Relaxed structures from a DFT study of H2 adsorbed on bare Mo(110)

They can include metastable forms and reference structures, such as a clean host or a free molecule. Learned potentials proposed many of the starting structures, and made any amorphous part.

A slab (H2Mo64), relaxed in r2SCAN+rVV10 with the first 32 atoms held:
66
Lattice="10.8912 0 0 -3.6304 10.2683 0 0 0 24" pbc="T T F"
Mo 0.908 1.284 5
Mo 3.63 1.284 5
Mo 6.353 1.284 5
Mo 9.076 1.284 5
Mo 0 3.851 5
Mo 2.723 3.851 5
Mo 5.446 3.851 5
Mo 8.168 3.851 5
Mo -0.908 6.418 5
Mo 1.815 6.418 5
Mo 4.538 6.418 5
Mo 7.261 6.418 5
Mo -1.815 8.985 5
Mo 0.908 8.985 5
Mo 3.63 8.985 5
Mo 6.353 8.985 5
Mo 0 0 7.223
Mo 2.723 0 7.223
Mo 5.446 0 7.223
Mo 8.168 0 7.223
Mo -0.908 2.567 7.223
Mo 1.815 2.567 7.223
Mo 4.538 2.567 7.223
Mo 7.261 2.567 7.223
Mo -1.815 5.134 7.223
Mo 0.908 5.134 7.223
Mo 3.63 5.134 7.223
Mo 6.353 5.134 7.223
Mo -2.723 7.701 7.223
Mo 0 7.701 7.223
Mo 2.723 7.701 7.223
Mo 5.446 7.701 7.223
Mo 0.907 1.284 9.454
Mo 3.63 1.284 9.454
Mo 6.353 1.284 9.454
Mo 9.076 1.283 9.455
Mo 0 3.851 9.455
Mo 2.723 3.85 9.455
Mo 5.446 3.85 9.454
Mo 8.169 3.85 9.454
Mo -0.908 6.418 9.454
Mo 1.816 6.418 9.456
Mo 4.538 6.418 9.454
Mo 7.261 6.417 9.454
Mo -1.815 8.985 9.454
Mo 0.908 8.985 9.454
Mo 3.63 8.984 9.455
Mo 6.353 8.985 9.454
Mo 0 0 11.586
Mo 2.722 0 11.585
Mo 5.445 0.002 11.584
Mo 8.169 0.001 11.586
Mo -0.908 2.567 11.587
Mo 1.815 2.567 11.586
Mo 4.538 2.567 11.586
Mo 7.261 2.567 11.586
Mo -1.816 5.134 11.586
Mo 0.907 5.133 11.586
Mo 3.631 5.132 11.584
Mo 6.354 5.134 11.586
Mo -2.723 7.701 11.586
Mo -0.002 7.701 11.584
Mo 2.723 7.702 11.592
Mo 5.447 7.701 11.584
H 3.006 8.271 14.734
H 2.819 7.912 15.359

A slab (H2Mo64), relaxed in r2SCAN+rVV10 with the first 32 atoms held:
66
Lattice="10.8912 0 0 -3.6304 10.2683 0 0 0 24" pbc="T T F"
Mo 0.908 1.284 5
Mo 3.63 1.284 5
Mo 6.353 1.284 5
Mo 9.076 1.284 5
Mo 0 3.851 5
Mo 2.723 3.851 5
Mo 5.446 3.851 5
Mo 8.168 3.851 5
Mo -0.908 6.418 5
Mo 1.815 6.418 5
Mo 4.538 6.418 5
Mo 7.261 6.418 5
Mo -1.815 8.985 5
Mo 0.908 8.985 5
Mo 3.63 8.985 5
Mo 6.353 8.985 5
Mo 0 0 7.223
Mo 2.723 0 7.223
Mo 5.446 0 7.223
Mo 8.168 0 7.223
Mo -0.908 2.567 7.223
Mo 1.815 2.567 7.223
Mo 4.538 2.567 7.223
Mo 7.261 2.567 7.223
Mo -1.815 5.134 7.223
Mo 0.908 5.134 7.223
Mo 3.63 5.134 7.223
Mo 6.353 5.134 7.223
Mo -2.723 7.701 7.223
Mo 0 7.701 7.223
Mo 2.723 7.701 7.223
Mo 5.446 7.701 7.223
Mo 6.35 1.287 9.449
Mo 9.075 1.296 9.443
Mo 2.724 3.838 9.443
Mo 5.449 3.847 9.449
Mo 0.904 1.281 9.454
Mo 3.631 1.282 9.451
Mo 0.003 3.853 9.455
Mo 8.168 3.852 9.451
Mo -0.907 6.419 9.453
Mo 1.814 6.419 9.462
Mo 4.543 6.417 9.458
Mo 7.263 6.416 9.454
Mo -1.816 8.983 9.453
Mo 0.906 8.986 9.454
Mo 3.626 8.985 9.458
Mo 6.355 8.983 9.462
Mo 2.713 0.002 11.591
Mo 5.413 0.016 11.585
Mo 8.15 0.038 11.588
Mo 1.817 2.57 11.578
Mo 4.538 2.571 11.594
Mo 7.261 2.563 11.594
Mo 9.982 2.563 11.578
Mo -1.805 5.132 11.591
Mo 3.649 5.096 11.588
Mo 6.386 5.118 11.585
Mo 0.905 5.151 11.584
Mo 0.006 7.705 11.591
Mo 2.703 7.718 11.638
Mo 5.466 7.684 11.638
Mo 8.163 7.697 11.591
Mo 7.263 10.251 11.584
H 3.986 6.666 12.666
H 4.182 8.736 12.665

A slab (H2Mo64), relaxed in rev-vdW-DF2 with the first 32 atoms held:
66
Lattice="10.9054 0 0 -3.6351 10.2817 0 0 0 24.0312" pbc="T T F"
Mo 0.909 1.286 5.007
Mo 3.635 1.286 5.007
Mo 6.361 1.286 5.007
Mo 9.088 1.286 5.007
Mo 0 3.856 5.007
Mo 2.727 3.856 5.007
Mo 5.453 3.856 5.007
Mo 8.179 3.856 5.007
Mo -0.909 6.426 5.007
Mo 1.817 6.426 5.007
Mo 4.544 6.426 5.007
Mo 7.27 6.426 5.007
Mo -1.817 8.997 5.007
Mo 0.909 8.997 5.007
Mo 3.635 8.997 5.007
Mo 6.361 8.997 5.007
Mo 0 0 7.232
Mo 2.727 0 7.232
Mo 5.453 0 7.232
Mo 8.179 0 7.232
Mo -0.909 2.57 7.232
Mo 1.817 2.57 7.232
Mo 4.544 2.57 7.232
Mo 7.27 2.57 7.232
Mo -1.817 5.141 7.232
Mo 0.909 5.141 7.232
Mo 3.635 5.141 7.232
Mo 6.361 5.141 7.232
Mo -2.727 7.711 7.232
Mo 0 7.711 7.232
Mo 2.727 7.711 7.232
Mo 5.453 7.711 7.232
Mo 0.914 1.284 9.468
Mo 3.635 1.285 9.462
Mo 6.368 1.28 9.468
Mo 9.091 1.29 9.451
Mo -0.002 3.853 9.47
Mo 2.725 3.856 9.468
Mo 5.453 3.855 9.462
Mo 8.176 3.86 9.468
Mo -0.908 6.425 9.468
Mo 1.82 6.429 9.47
Mo 4.547 6.422 9.468
Mo 7.27 6.426 9.462
Mo -1.818 8.997 9.462
Mo 0.904 8.998 9.468
Mo 3.632 8.991 9.451
Mo 6.355 9.001 9.468
Mo 2.727 0 11.606
Mo 5.438 0.003 11.598
Mo -0.906 2.575 11.59
Mo 1.819 2.57 11.602
Mo 4.54 2.573 11.596
Mo 7.263 2.583 11.598
Mo -1.818 5.142 11.602
Mo 0.909 5.141 11.606
Mo 3.636 5.14 11.602
Mo 6.362 5.141 11.606
Mo -2.722 7.708 11.596
Mo -0.001 7.712 11.602
Mo 2.724 7.707 11.59
Mo 5.46 7.698 11.597
Mo -3.62 10.279 11.598
Mo 8.179 0 11.669
H 7.826 0.246 13.532
H 4.897 10.033 13.531

A slab (H2Mo64), relaxed in vdW-DF2 with the first 32 atoms held:
66
Lattice="11.1831 0 0 -3.7277 10.5435 0 0 0 24.6432" pbc="T T F"
Mo 0.932 1.318 5.134
Mo 3.727 1.318 5.134
Mo 6.523 1.318 5.134
Mo 9.319 1.318 5.134
Mo 0 3.954 5.134
Mo 2.796 3.954 5.134
Mo 5.592 3.954 5.134
Mo 8.387 3.954 5.134
Mo -0.932 6.59 5.134
Mo 1.864 6.59 5.134
Mo 4.66 6.59 5.134
Mo 7.456 6.59 5.134
Mo -1.864 9.226 5.134
Mo 0.932 9.226 5.134
Mo 3.727 9.226 5.134
Mo 6.523 9.226 5.134
Mo 0 0 7.417
Mo 2.796 0 7.417
Mo 5.592 0 7.417
Mo 8.387 0 7.417
Mo -0.932 2.636 7.417
Mo 1.864 2.636 7.417
Mo 4.66 2.636 7.417
Mo 7.456 2.636 7.417
Mo -1.864 5.272 7.417
Mo 0.932 5.272 7.417
Mo 3.727 5.272 7.417
Mo 6.523 5.272 7.417
Mo -2.796 7.907 7.417
Mo 0 7.907 7.417
Mo 2.796 7.907 7.417
Mo 5.592 7.907 7.417
Mo 0.937 1.317 9.711
Mo 3.728 1.319 9.706
Mo 6.534 1.311 9.715
Mo 9.32 1.321 9.702
Mo -0.002 3.95 9.714
Mo 2.795 3.955 9.713
Mo 5.591 3.954 9.707
Mo 8.384 3.959 9.711
Mo -0.93 6.588 9.712
Mo 1.866 6.593 9.714
Mo 4.663 6.585 9.711
Mo 7.456 6.59 9.707
Mo -1.864 9.225 9.706
Mo 0.927 9.226 9.711
Mo 3.727 9.223 9.702
Mo 6.513 9.232 9.715
Mo 0.02 0.001 11.887
Mo 2.796 0 11.903
Mo 5.572 -0.001 11.887
Mo -0.926 2.643 11.888
Mo 1.866 2.637 11.898
Mo 4.656 2.638 11.895
Mo 7.449 2.651 11.891
Mo -1.864 5.274 11.898
Mo 0.932 5.272 11.904
Mo 3.728 5.27 11.898
Mo 6.524 5.272 11.904
Mo -2.792 7.905 11.894
Mo -0.002 7.907 11.898
Mo 2.79 7.9 11.888
Mo 5.598 7.892 11.891
Mo 8.387 0 11.983
H 8.117 0.292 13.981
H 4.929 10.253 13.981

A slab (H2Mo64), relaxed in RPBE with the first 32 atoms held:
66
Lattice="10.9969 0 0 -3.6656 10.3679 0 0 0 24.2328" pbc="T T F"
Mo 0.917 1.297 5.049
Mo 3.665 1.297 5.049
Mo 6.415 1.297 5.049
Mo 9.164 1.297 5.049
Mo 0 3.888 5.049
Mo 2.749 3.888 5.049
Mo 5.499 3.888 5.049
Mo 8.247 3.888 5.049
Mo -0.917 6.48 5.049
Mo 1.833 6.48 5.049
Mo 4.582 6.48 5.049
Mo 7.331 6.48 5.049
Mo -1.833 9.072 5.049
Mo 0.917 9.072 5.049
Mo 3.665 9.072 5.049
Mo 6.415 9.072 5.049
Mo 0 0 7.293
Mo 2.749 0 7.293
Mo 5.499 0 7.293
Mo 8.247 0 7.293
Mo -0.917 2.592 7.293
Mo 1.833 2.592 7.293
Mo 4.582 2.592 7.293
Mo 7.331 2.592 7.293
Mo -1.833 5.184 7.293
Mo 0.917 5.184 7.293
Mo 3.665 5.184 7.293
Mo 6.415 5.184 7.293
Mo -2.749 7.776 7.293
Mo 0 7.776 7.293
Mo 2.749 7.776 7.293
Mo 5.499 7.776 7.293
Mo 3.666 1.296 9.545
Mo 9.169 1.302 9.533
Mo 5.499 3.888 9.545
Mo 7.331 6.48 9.545
Mo -1.833 9.072 9.545
Mo 3.661 9.065 9.533
Mo 0.921 1.294 9.551
Mo 6.422 1.291 9.552
Mo -0.001 3.886 9.553
Mo 2.748 3.889 9.552
Mo 8.244 3.892 9.551
Mo -0.915 6.479 9.552
Mo 1.834 6.482 9.553
Mo 4.586 6.476 9.551
Mo 0.911 9.074 9.551
Mo 6.408 9.077 9.552
Mo 2.749 0 11.7
Mo 5.484 0.003 11.693
Mo -0.913 2.596 11.684
Mo 1.834 2.592 11.696
Mo 4.578 2.595 11.69
Mo 7.324 2.605 11.693
Mo -1.834 5.185 11.695
Mo 0.917 5.184 11.7
Mo 3.666 5.183 11.696
Mo 6.415 5.184 11.7
Mo -2.745 7.773 11.69
Mo -0.002 7.776 11.695
Mo 2.746 7.772 11.683
Mo 5.506 7.763 11.693
Mo -3.651 10.365 11.693
Mo 8.247 0 11.766
H 7.897 0.246 13.632
H 4.933 10.119 13.631

A slab (H2Mo64), relaxed in rev-vdW-DF2 with the first 32 atoms held:
66
Lattice="10.9054 0 0 -3.6351 10.2817 0 0 0 24.0312" pbc="T T F"
Mo 0.909 1.286 5.007
Mo 3.635 1.286 5.007
Mo 6.361 1.286 5.007
Mo 9.088 1.286 5.007
Mo 0 3.856 5.007
Mo 2.727 3.856 5.007
Mo 5.453 3.856 5.007
Mo 8.179 3.856 5.007
Mo -0.909 6.426 5.007
Mo 1.817 6.426 5.007
Mo 4.544 6.426 5.007
Mo 7.27 6.426 5.007
Mo -1.817 8.997 5.007
Mo 0.909 8.997 5.007
Mo 3.635 8.997 5.007
Mo 6.361 8.997 5.007
Mo 0 0 7.232
Mo 2.727 0 7.232
Mo 5.453 0 7.232
Mo 8.179 0 7.232
Mo -0.909 2.57 7.232
Mo 1.817 2.57 7.232
Mo 4.544 2.57 7.232
Mo 7.27 2.57 7.232
Mo -1.817 5.141 7.232
Mo 0.909 5.141 7.232
Mo 3.635 5.141 7.232
Mo 6.361 5.141 7.232
Mo -2.727 7.711 7.232
Mo 0 7.711 7.232
Mo 2.727 7.711 7.232
Mo 5.453 7.711 7.232
Mo 0.905 1.282 9.465
Mo 3.636 1.283 9.462
Mo 6.359 1.289 9.459
Mo 9.087 1.298 9.451
Mo 2.727 3.842 9.451
Mo 0.004 3.858 9.465
Mo 5.455 3.852 9.459
Mo 8.178 3.857 9.462
Mo -0.908 6.427 9.464
Mo 1.817 6.428 9.472
Mo 4.548 6.426 9.469
Mo 7.272 6.425 9.464
Mo -1.818 8.995 9.464
Mo 0.908 8.997 9.464
Mo 3.631 8.996 9.469
Mo 6.363 8.994 9.472
Mo 2.717 0.001 11.604
Mo 5.419 0.017 11.597
Mo 8.161 0.04 11.6
Mo 1.819 2.573 11.591
Mo 4.543 2.575 11.608
Mo 7.271 2.565 11.608
Mo 9.995 2.567 11.591
Mo -1.808 5.139 11.604
Mo 3.653 5.101 11.6
Mo 6.395 5.124 11.597
Mo 0.908 5.156 11.596
Mo 0.005 7.715 11.605
Mo 8.174 7.707 11.605
Mo 7.271 10.266 11.596
Mo 2.703 7.73 11.651
Mo 5.476 7.693 11.651
H 3.988 6.674 12.685
H 4.191 8.748 12.685

A slab (H2Mo64), relaxed in vdW-DF2 with the first 32 atoms held:
66
Lattice="11.1831 0 0 -3.7277 10.5435 0 0 0 24.6432" pbc="T T F"
Mo 0.932 1.318 5.134
Mo 3.727 1.318 5.134
Mo 6.523 1.318 5.134
Mo 9.319 1.318 5.134
Mo 0 3.954 5.134
Mo 2.796 3.954 5.134
Mo 5.592 3.954 5.134
Mo 8.387 3.954 5.134
Mo -0.932 6.59 5.134
Mo 1.864 6.59 5.134
Mo 4.66 6.59 5.134
Mo 7.456 6.59 5.134
Mo -1.864 9.226 5.134
Mo 0.932 9.226 5.134
Mo 3.727 9.226 5.134
Mo 6.523 9.226 5.134
Mo 0 0 7.417
Mo 2.796 0 7.417
Mo 5.592 0 7.417
Mo 8.387 0 7.417
Mo -0.932 2.636 7.417
Mo 1.864 2.636 7.417
Mo 4.66 2.636 7.417
Mo 7.456 2.636 7.417
Mo -1.864 5.272 7.417
Mo 0.932 5.272 7.417
Mo 3.727 5.272 7.417
Mo 6.523 5.272 7.417
Mo -2.796 7.907 7.417
Mo 0 7.907 7.417
Mo 2.796 7.907 7.417
Mo 5.592 7.907 7.417
Mo 0.938 1.319 9.707
Mo 3.729 1.318 9.707
Mo 6.52 1.321 9.702
Mo 9.318 1.316 9.716
Mo -0.006 3.952 9.707
Mo 2.797 3.955 9.716
Mo 5.595 3.951 9.702
Mo 8.386 3.953 9.708
Mo -0.933 6.587 9.705
Mo 1.864 6.59 9.713
Mo 4.664 6.58 9.709
Mo 7.456 6.585 9.706
Mo -1.863 9.228 9.705
Mo 0.931 9.23 9.706
Mo 3.724 9.235 9.709
Mo 6.523 9.225 9.713
Mo 2.779 0 11.903
Mo 8.343 0.017 11.906
Mo -0.931 2.646 11.89
Mo 1.863 2.625 11.89
Mo 4.661 2.638 11.894
Mo 7.454 2.634 11.894
Mo -1.847 5.272 11.904
Mo 0.92 5.288 11.923
Mo 3.772 5.254 11.906
Mo 6.52 5.287 11.906
Mo -2.766 7.886 11.894
Mo -0.029 7.93 11.894
Mo 2.765 7.923 11.914
Mo 5.623 7.892 11.915
Mo -3.716 10.527 11.923
Mo 1.868 10.528 11.906
H 2.456 6.185 13.008
H 5.931 9.629 13.007

A slab (H2Mo64), relaxed in RPBE with the first 32 atoms held:
66
Lattice="10.9969 0 0 -3.6656 10.3679 0 0 0 24.2328" pbc="T T F"
Mo 0.917 1.297 5.049
Mo 3.665 1.297 5.049
Mo 6.415 1.297 5.049
Mo 9.164 1.297 5.049
Mo 0 3.888 5.049
Mo 2.749 3.888 5.049
Mo 5.499 3.888 5.049
Mo 8.247 3.888 5.049
Mo -0.917 6.48 5.049
Mo 1.833 6.48 5.049
Mo 4.582 6.48 5.049
Mo 7.331 6.48 5.049
Mo -1.833 9.072 5.049
Mo 0.917 9.072 5.049
Mo 3.665 9.072 5.049
Mo 6.415 9.072 5.049
Mo 0 0 7.293
Mo 2.749 0 7.293
Mo 5.499 0 7.293
Mo 8.247 0 7.293
Mo -0.917 2.592 7.293
Mo 1.833 2.592 7.293
Mo 4.582 2.592 7.293
Mo 7.331 2.592 7.293
Mo -1.833 5.184 7.293
Mo 0.917 5.184 7.293
Mo 3.665 5.184 7.293
Mo 6.415 5.184 7.293
Mo -2.749 7.776 7.293
Mo 0 7.776 7.293
Mo 2.749 7.776 7.293
Mo 5.499 7.776 7.293
Mo 0.913 1.293 9.548
Mo 3.666 1.294 9.544
Mo 6.412 1.3 9.542
Mo 9.164 1.309 9.535
Mo 0.004 3.891 9.548
Mo 2.75 3.875 9.535
Mo 5.501 3.884 9.542
Mo 8.247 3.89 9.544
Mo -0.915 6.481 9.547
Mo 7.332 6.479 9.547
Mo -1.834 9.07 9.547
Mo 0.916 9.072 9.547
Mo 1.831 6.482 9.555
Mo 4.586 6.48 9.551
Mo 3.662 9.072 9.551
Mo 6.416 9.07 9.555
Mo 2.741 0.001 11.697
Mo 5.466 0.015 11.691
Mo 8.228 0.036 11.695
Mo 1.836 2.595 11.685
Mo 4.581 2.597 11.701
Mo 7.332 2.586 11.701
Mo 10.078 2.589 11.685
Mo 3.686 5.148 11.695
Mo -1.824 5.183 11.698
Mo 0.915 5.199 11.689
Mo 6.448 5.169 11.691
Mo 0.007 7.78 11.698
Mo 2.729 7.792 11.746
Mo 5.519 7.76 11.747
Mo 8.241 7.772 11.698
Mo 7.333 10.352 11.689
H 4.007 6.732 12.783
H 4.24 8.819 12.783
